Relaxed surfaces of TeF6 (R-3)

Miller indices refer to the conventional cell with roughly a = 5.0 Å, c = 13.8 Å. A slab's termination, or an adsorbate's site, needn't be the most stable one. Unless it was free, the lattice is the bulk crystal's, which may come from another functional.

A (0001) slab (18 F and 3 Te atoms), relaxed in r2SCAN+rVV10:
21
Lattice="4.932 0 0 -2.466 4.2712 0 0 0 25.5096" pbc="T T F"
F -0.737 1.3 7.123
F 1.709 2.983 7.123
F -0.972 4.26 7.123
Te 0 0 8.188
F 3.434 0.014 9.249
F 0.761 1.29 9.249
F 3.202 2.967 9.249
F -0.764 1.559 11.693
F 1.498 2.83 11.693
F -0.733 4.153 11.693
Te 0 2.847 12.755
F 0.733 1.542 13.816
F -1.498 2.865 13.816
F 0.764 4.136 13.816
F 1.705 0.134 16.26
F 3.964 1.409 16.26
F 1.73 2.728 16.26
Te 2.466 1.424 17.322
F 3.203 0.124 18.387
F 0.972 1.435 18.387
F 3.223 2.712 18.387

A (10-11) slab (24 F and 4 Te atoms), relaxed in r2SCAN+rVV10:
28
Lattice="4.932 0 0 -2.466 4.7803 0 0 0 29.5836" pbc="T T F"
F 0.763 0.627 7.107
F 1.726 3.386 7.698
F 3.435 1.009 8.316
Te 2.463 4.772 8.647
F -0.976 3.756 8.976
F 0.732 1.384 9.591
F 1.693 4.134 10.186
F 3.228 1.892 11.201
F -0.735 4.642 11.817
F 0.967 2.272 12.413
Te 2.464 1.264 12.747
F 3.961 0.256 13.081
F 3.198 2.667 13.677
F 1.699 0.637 14.294
F 0.767 3.179 15.29
F 4.2 1.15 15.906
F -1.495 3.56 16.503
Te 0.002 2.552 16.836
F 1.499 1.544 17.17
F 0.735 3.954 17.766
F -0.762 1.924 18.383
F -1.693 4.463 19.398
F 1.734 2.432 19.993
F 3.442 0.06 20.608
Te 2.469 3.824 20.937
F -0.969 2.808 21.267
F 0.74 0.431 21.886
F 1.703 3.189 22.477

A (10-17) slab (36 F and 6 Te atoms), relaxed in r2SCAN+rVV10:
42
Lattice="4.932 0 0 -2.466 10.9612 0 0 0 26.1536" pbc="T T F"
F -1.671 10.166 7.117
F 3.472 0.388 7.607
F 0.768 1.577 8.169
Te -2.444 10.918 8.601
F 3.229 3.149 8.882
F 1.739 9.296 9.019
F 0.979 4.315 9.413
F -0.958 10.493 9.591
F 3.212 5.504 9.961
F 4.18 0.702 10.089
Te 2.472 3.879 10.387
F 0.744 7.044 10.68
F 1.733 2.252 10.808
F -1.509 8.194 11.227
F 3.969 3.447 11.358
F 0.727 9.394 11.774
F 1.713 4.61 11.889
Te -0.007 7.764 12.191
F -1.701 10.928 12.456
F -0.739 6.134 12.61
F 3.438 1.123 12.997
F 1.493 7.333 13.157
F 0.739 2.322 13.544
F -0.765 8.489 13.697
Te 0.007 0.692 13.962
F 3.219 3.846 14.264
F 1.739 10.023 14.38
F 0.963 5.009 14.796
F 1.509 0.262 14.927
F 3.199 6.204 15.346
F 4.188 1.412 15.474
Te 2.46 4.577 15.767
F 0.752 7.754 16.065
F 1.72 2.952 16.192
F -1.508 8.924 16.562
F 3.953 4.141 16.741
F 0.727 10.121 17.135
F 1.703 5.307 17.271
Te -0.022 8.499 17.553
F -0.768 6.879 17.985
F 1.46 8.068 18.547
F -0.795 9.251 19.036

A (01-15) slab (30 F and 5 Te atoms), relaxed in r2SCAN+rVV10:
35
Lattice="4.932 0 0 2.466 8.4558 0 0 0 26.6769" pbc="T T F"
F 4.185 7.959 7.121
F 6.418 6.826 7.795
F 4.167 5.762 8.5
Te 4.936 7.417 8.704
F 3.247 0.612 8.894
F 1.72 4.3 9.421
F 3.449 8.005 9.607
F 3.955 3.205 10.128
F 5.682 6.877 10.292
F 1.701 2.133 10.838
Te 2.464 3.793 11.02
F 3.225 5.453 11.205
F 4.2 0.725 11.74
F 5.902 4.383 11.908
F 3.963 8.064 12.455
F 3.207 3.276 12.617
F 6.633 6.996 13.138
Te 4.932 0.197 13.338
F 0.765 1.853 13.539
F 4.191 5.573 14.059
F 3.435 0.786 14.222
F 1.496 4.466 14.769
F 3.198 8.124 14.936
F 4.173 3.396 15.472
Te 4.934 5.056 15.656
F 5.697 6.717 15.839
F 1.715 1.972 16.385
F 3.443 5.644 16.549
F 3.949 0.844 17.07
F 5.678 4.549 17.256
F 4.151 8.237 17.783
Te 2.462 1.433 17.973
F 3.231 3.087 18.177
F 0.98 2.023 18.882
F 3.213 0.89 19.556

A (10-10) slab (48 F and 8 Te atoms), relaxed in r2SCAN+rVV10:
56
Lattice="4.932 0 0 0 13.6902 0 0 0 26.8378" pbc="T T F"
F 0.752 1.023 7.131
F 4.175 12.606 7.143
F 3.434 1.053 8.413
F 1.48 12.595 8.447
Te 4.925 13.671 8.434
F 1.729 3.523 8.513
F 3.235 5.626 8.548
F 0.74 1.046 9.728
F 4.159 12.626 9.736
F 3.958 3.495 9.845
Te 2.466 4.565 9.831
F 0.975 5.636 9.814
F 4.2 8.083 9.952
F 0.788 10.173 9.978
F 1.694 3.501 11.112
F 3.202 5.615 11.145
F 3.45 10.203 11.243
F 1.495 8.053 11.291
Te 0.006 9.128 11.267
F 3.231 1.062 11.431
F 1.732 12.631 11.414
F 4.16 8.072 12.551
F 0.743 10.183 12.576
Te 2.466 0.002 12.72
F 0.969 1.064 12.7
F 3.963 12.63 12.74
F 4.199 3.499 12.813
F 0.766 5.621 12.829
F 3.199 1.064 14.025
F 1.7 12.633 14.008
F 1.497 3.499 14.138
Te 0 4.561 14.118
F 3.435 5.624 14.098
F 1.723 8.071 14.261
F 3.238 10.181 14.286
F 4.167 3.501 15.406
F 0.734 5.623 15.423
F 0.971 10.201 15.546
F 3.948 8.051 15.595
Te 2.459 9.126 15.571
F 0.772 1.062 15.726
F 4.196 12.639 15.693
F 1.678 8.08 16.86
F 3.198 10.171 16.886
F 3.44 1.069 16.993
F 1.491 12.617 17.024
Te 0 13.689 17.007
F 1.726 3.517 17.109
F 3.239 5.627 17.102
F 0.737 1.041 18.324
F 4.163 12.628 18.29
F 3.964 3.51 18.425
Te 2.473 4.583 18.404
F 0.986 5.658 18.391
F 1.714 3.54 19.707
F 3.223 5.648 19.695

A (01-12) slab (24 F and 4 Te atoms), relaxed in r2SCAN+rVV10:
28
Lattice="4.932 0 0 0 5.3789 0 0 0 28.4704" pbc="T T F"
F 4.185 0.622 7.103
F 0.78 2.41 8.193
F 1.49 5.294 8.205
Te 0.008 0.846 8.76
F 3.455 1.776 9.309
F 4.169 4.654 9.319
F 0.758 1.07 10.42
F 1.735 3.765 10.746
F 3.238 0.176 11.882
F 3.965 3.06 11.87
Te 2.469 3.975 12.415
F 1.701 2.395 12.949
F 0.974 4.889 12.96
F 3.202 4.185 14.085
F 4.195 1.504 14.385
F 1.492 0.799 15.51
F 0.765 3.293 15.521
Te 4.929 1.713 16.055
F 4.16 0.134 16.588
F 3.433 2.628 16.6
F 0.731 1.923 17.724
F 1.708 4.619 18.05
F 3.228 1.034 19.152
F 3.943 3.912 19.162
Te 2.458 4.842 19.71
F 0.976 0.394 20.265
F 1.686 3.278 20.278
F 3.212 5.066 21.367

A (20-25) slab (42 F and 7 Te atoms), relaxed in r2SCAN+rVV10:
49
Lattice="4.932 0 0 -2.466 11.5747 0 0 0 27.7006" pbc="T T F"
F 0.785 0.044 7.102
F 3.462 0.858 8.09
F 1.732 9.958 8.375
Te 0.014 0.012 8.765
F 0.774 7.147 8.792
F 0.759 1.648 9.141
F -0.965 10.748 9.44
F -1.487 7.933 9.784
F -0.732 5.466 10.057
F 1.708 11.548 10.431
F 3.214 2.694 10.488
Te 0.005 7.098 10.456
F 0.74 8.734 10.847
F 1.497 6.263 11.125
F 0.96 3.46 11.505
F 1.73 0.993 11.777
F -0.768 7.046 12.12
Te 2.462 2.632 12.161
F -1.702 9.775 12.182
F 3.195 4.27 12.547
F 3.963 1.802 12.817
F 0.969 10.556 13.185
F 1.731 8.089 13.471
F 1.704 2.576 13.831
F 0.762 5.305 13.869
Te 2.466 9.728 13.85
F -1.731 11.367 14.23
F -0.969 8.899 14.516
F 3.435 6.079 14.884
F -0.729 3.611 15.154
Te 0.004 5.249 15.54
F 1.702 9.681 15.519
F 3.234 0.834 15.581
F 0.736 6.888 15.924
F 1.506 4.421 16.196
F 0.969 1.618 16.575
F -0.74 10.721 16.853
Te 2.461 0.783 17.245
F -0.748 5.187 17.212
F 3.224 7.908 17.27
F 3.198 2.415 17.643
F 1.487 11.523 17.917
F 0.965 8.707 18.261
F 1.707 6.233 18.56
F 1.692 0.734 18.909
Te 2.452 7.868 18.935
F -1.732 9.497 19.325
F -0.996 7.023 19.611
F 1.681 7.836 20.599

A (10-14) slab (24 F and 4 Te atoms), relaxed in r2SCAN+rVV10:
28
Lattice="4.932 0 0 0 7.2977 0 0 0 25.5401" pbc="T T F"
F 0.79 6.927 7.106
F 3.467 0.653 7.874
F 0.764 1.666 8.713
F 4.201 5.611 8.732
Te 0.018 7.286 8.73
F 1.504 6.628 9.583
F 3.219 3.006 9.788
F 4.177 0.341 10.357
F 0.964 3.986 10.597
F 1.733 1.65 11.435
Te 2.465 3.333 11.428
F 3.198 5.017 11.424
F 3.965 2.679 12.26
F 0.761 6.332 12.474
F 1.705 3.667 13.066
F 3.433 0.023 13.28
F 0.733 1.052 14.106
F 4.2 4.983 14.116
Te 0.001 6.666 14.112
F 1.502 6.013 14.943
F 3.221 2.36 15.183
F 4.179 6.994 15.752
F 0.962 3.371 15.957
F 1.702 1.036 16.827
Te 2.448 2.713 16.81
F 3.197 4.388 16.808
F 3.931 2.049 17.666
F 1.676 3.072 18.435

A (02-21) slab (30 F and 5 Te atoms), relaxed in r2SCAN+rVV10:
35
Lattice="4.932 0 0 -2.466 9.2372 0 0 0 25.608" pbc="T T F"
F 1.708 3.412 7.125
F 3.22 5.494 7.44
F 3.945 3.196 8.412
Te 2.459 4.263 8.565
F 0.97 5.328 8.712
F -0.733 7.74 9.216
F 3.254 0.565 9.557
F 1.692 3.03 9.689
F 3.207 5.113 10.01
F 1.493 7.506 10.535
Te 0.006 8.574 10.673
F 0.984 0.404 10.813
F -0.734 2.781 11.352
F 0.767 4.874 11.692
F -0.773 7.337 11.784
F 3.209 0.181 12.127
F 1.496 2.577 12.662
Te 0 3.631 12.804
F 3.436 4.685 12.946
F 1.723 7.081 13.481
F -1.693 9.163 13.824
F 4.165 2.388 13.916
F 0.734 4.482 14.256
F -0.984 6.859 14.795
Te 2.46 7.926 14.935
F 0.973 8.993 15.073
F 1.725 2.149 15.598
F 3.24 4.233 15.919
F 1.678 6.698 16.051
F -1.733 8.76 16.392
F 3.962 1.934 16.896
Te 2.473 3 17.043
F 0.987 4.066 17.196
F 1.712 1.768 18.168
F 3.224 3.85 18.483

A (11-23) slab (30 F and 5 Te atoms), relaxed in r2SCAN+rVV10:
35
Lattice="5.3789 0 0 2.2611 8.2377 0 0 0 25.2917" pbc="T T F"
F 2.2 3.946 7.146
F 2.893 6.447 7.113
F 4.684 4.604 7.457
Te 3.111 5.055 8.287
F 1.535 5.509 9.113
F 5.291 0.168 9.3
F 6.005 2.655 9.293
F 4.032 6.162 9.426
F 3.331 3.665 9.465
F 2.408 0.8 9.605
Te 0.845 1.248 10.454
F 4.654 1.698 11.292
F 5.321 4.568 11.498
F 6.025 7.065 11.471
F 1.774 2.337 11.604
F 3.326 8.08 11.613
F 2.436 5.216 11.829
Te 6.236 5.67 12.646
F 4.656 6.125 13.463
F 3.058 0.766 13.688
F 3.767 3.261 13.679
F 6.447 4.276 13.821
F 7.15 6.773 13.794
F 5.556 1.405 13.999
Te 3.986 1.855 14.838
F 2.423 2.303 15.686
F 3.762 7.676 15.826
F 3.06 5.179 15.865
F 4.205 0.449 15.999
F 4.92 2.935 15.991
F 5.557 5.831 16.179
Te 3.981 6.286 17.005
F 2.408 6.737 17.835
F 4.892 7.395 18.146
F 4.2 4.894 18.179

A (11-29) slab (48 F and 8 Te atoms), relaxed in r2SCAN+rVV10:
56
Lattice="8.5424 0 0 -1.4237 8.6922 0 0 0 25.9315" pbc="T T F"
F 1.316 7.302 7.144
F 7.262 7.337 7.12
F -0.018 5.396 8.288
F 2.974 5.158 8.392
F 5.563 5.152 8.393
Te 0.005 7.226 8.424
F 1.456 0.364 8.547
F 4.263 3.262 9.593
F 1.291 3.056 9.723
F 7.247 3.062 9.711
Te 4.268 5.095 9.693
F 1.287 7.116 9.734
F 7.235 7.156 9.707
F 4.275 6.927 9.774
F -0.02 1.159 10.918
F 2.973 0.986 11.015
F 5.562 0.954 11.009
Te -0.008 2.992 11.017
F 2.969 5.035 10.989
F 5.562 5.024 10.993
F 0.001 4.825 11.12
F 2.826 7.753 12.199
Te 4.27 0.893 12.311
F 1.284 2.913 12.319
F 7.231 2.932 12.308
F -0.123 7.545 12.325
F 5.824 7.573 12.324
F 4.291 2.725 12.426
F 7.099 5.65 13.506
F 2.971 0.83 13.606
F 5.566 0.803 13.608
F 4.159 5.444 13.623
F 1.564 5.462 13.612
Te 7.12 7.482 13.62
F 0.021 0.622 13.733
F 2.846 3.55 14.811
F -0.122 3.341 14.942
F 5.828 3.351 14.939
Te 2.855 5.383 14.914
F -0.126 7.389 14.917
F 5.828 7.422 14.922
F 2.867 7.216 15.014
F 4.155 1.219 16.225
F 1.561 1.259 16.198
F 7.115 1.449 16.158
Te 7.122 3.281 16.239
F 1.557 5.319 16.209
F 4.143 5.314 16.22
F 7.127 5.114 16.339
F 1.391 8.011 17.384
Te 2.843 1.149 17.508
F -0.127 3.218 17.54
F 5.827 3.224 17.538
F 2.866 2.98 17.643
F 4.128 1.039 18.811
F 1.531 1.074 18.788

A (11-20) slab (30 F and 5 Te atoms), relaxed in r2SCAN+rVV10:
35
Lattice="5.3789 0 0 0.8568 7.2473 0 0 0 27.1191" pbc="T T F"
F 4.049 4.182 7.122
F 1.557 4.183 7.836
F 2.912 1.97 7.861
Te 3.127 3.631 8.609
F 4.703 3.085 9.378
F 3.341 5.297 9.351
F 0.882 0.523 9.567
F 2.207 3.081 10.1
F 3.784 0.517 10.322
F 6.017 5.565 10.364
Te 6.229 7.241 11.082
F 0.207 1.669 11.801
F 2.436 6.718 11.842
F 4.025 4.17 12.06
F 5.327 6.706 12.589
F 2.906 1.954 12.826
F 1.535 4.156 12.798
Te 3.118 3.624 13.56
F 4.701 3.092 14.321
F 3.329 5.293 14.293
F 0.909 0.541 14.531
F 2.211 3.078 15.059
F 3.799 0.529 15.277
F 6.029 5.578 15.318
Te 0.007 0.006 16.037
F 0.219 1.682 16.755
F 2.451 6.73 16.797
F 4.029 4.166 17.019
F 5.353 6.724 17.552
F 1.533 4.162 17.741
F 2.894 1.95 17.768
Te 3.109 3.617 18.51
F 4.679 3.064 19.283
F 3.323 5.277 19.258
F 2.187 3.065 19.997

A (11-26) slab (42 F and 7 Te atoms), relaxed in r2SCAN+rVV10:
49
Lattice="7.2977 0 0 -3.3331 7.8653 0 0 0 26.9047" pbc="T T F"
F 1.63 2.359 7.119
F 0.645 4.763 7.096
F 2.968 4.318 8.155
Te 1.283 3.633 8.392
F -0.403 2.944 8.62
F 0.566 0.097 8.777
F -1.752 5.582 8.79
F 1.923 2.508 9.695
F 0.942 4.91 9.668
F -0.406 7.562 9.782
Te -2.075 6.858 10.07
F 3.549 6.154 10.347
F 5.552 0.956 10.477
F 4.571 3.352 10.481
F 0.933 0.271 11.346
F -1.393 5.747 11.362
F -0.388 2.911 11.521
Te 5.228 2.219 11.768
F 3.546 1.526 12.015
F 2.233 4.167 12.176
F 1.249 6.567 12.153
F 5.886 1.088 13.056
F 4.898 3.487 13.054
F 3.58 6.13 13.216
Te 1.894 5.442 13.452
F 0.209 4.754 13.688
F 1.236 1.93 13.849
F -1.109 7.396 13.851
F 1.556 6.717 14.729
F 2.539 4.316 14.751
F 3.576 1.492 14.89
Te 1.894 0.799 15.136
F 0.212 0.107 15.384
F -2.116 5.137 15.543
F -1.109 2.747 15.558
F 1.57 2.062 16.427
F -0.782 7.532 16.424
F 0.24 4.729 16.558
Te -1.434 4.026 16.835
F 4.195 3.321 17.123
F 5.199 0.51 17.21
F 2.847 5.974 17.237
F -0.741 2.921 18.128
F -1.756 5.301 18.115
F 0.228 0.074 18.285
Te 2.506 7.25 18.512
F 0.821 6.565 18.75
F 5.492 0.659 19.785
F 3.144 6.121 19.809

A (2-1-13) slab (30 F and 5 Te atoms), relaxed in r2SCAN+rVV10:
35
Lattice="5.3789 0 0 2.2611 8.2377 0 0 0 26.5822" pbc="T T F"
F 2.527 3.72 7.089
F 6.093 2.86 8.733
F 6.753 5.376 8.715
Te 2.284 3.794 8.906
F 3.203 2.215 9.085
F 3.86 4.724 9.071
F 4.711 7.548 9.283
F 2.046 3.87 10.725
F 1.34 0.961 10.944
F 2.932 6.694 10.97
Te 4.515 7.614 11.105
F 3.837 0.297 11.242
F 5.428 6.029 11.266
F 4.73 3.108 11.469
F 4.314 7.687 12.928
F 3.61 4.772 13.119
F 2.941 2.266 13.154
Te 4.522 3.188 13.291
F 6.104 4.11 13.429
F 5.434 1.604 13.463
F 6.991 6.926 13.654
F 4.315 3.268 15.113
F 3.617 0.346 15.316
F 5.208 6.079 15.34
Te 6.79 6.999 15.477
F 2.325 5.415 15.638
F 2.995 7.92 15.612
F 1.62 2.506 15.857
F 6.594 7.066 17.299
F 5.184 1.652 17.511
F 5.842 4.161 17.497
Te 1.382 2.582 17.676
F 2.951 3.516 17.849
F 2.291 1 17.867
F 1.139 2.656 19.493

A (2-1-16) slab (42 F and 7 Te atoms), relaxed in r2SCAN+rVV10:
49
Lattice="7.2977 0 0 -3.3331 7.8653 0 0 0 27.9009" pbc="T T F"
F -0.329 4.449 7.082
F 1.695 3.943 8.618
F 0.657 6.313 8.589
F 2.957 1.238 8.798
Te 0.008 4.62 8.877
F -1.677 5.305 9.12
F -0.631 2.923 9.153
F 5.005 0.72 10.301
F 3.972 3.095 10.3
F 3.008 5.905 10.469
Te 3.325 1.4 10.587
F 0.343 4.792 10.674
F 1.644 2.083 10.864
F -0.653 7.57 10.873
F 5.02 5.366 12.011
F 3.988 7.748 11.999
F -0.968 2.66 12.153
Te 3.336 6.052 12.268
F 3.685 1.564 12.379
F 2.684 4.358 12.536
F 1.653 6.737 12.525
F 1.052 2.14 13.696
F 0.019 4.518 13.669
F -0.97 7.308 13.835
Te -0.631 2.825 13.95
F 3.672 6.207 14.066
F 6.016 1.132 14.232
F 4.982 3.51 14.205
F 3.351 1.292 15.365
F 1.049 6.778 15.376
F 2.35 4.086 15.521
Te -0.635 7.463 15.633
F -0.295 2.99 15.747
F 1.015 0.284 15.89
F -1.286 5.768 15.902
F 4.391 3.567 17.037
F 3.354 5.945 17.028
F 5.691 0.858 17.227
Te 2.709 4.25 17.314
F -0.306 7.61 17.432
F 2.063 2.555 17.601
F 1.03 4.93 17.6
F -0.632 2.727 18.748
F 0.414 0.345 18.781
Te 6.027 1.03 19.024
F 3.078 4.412 19.103
F 4.34 1.707 19.283
F 2.045 7.202 19.312
F 6.363 1.201 20.819
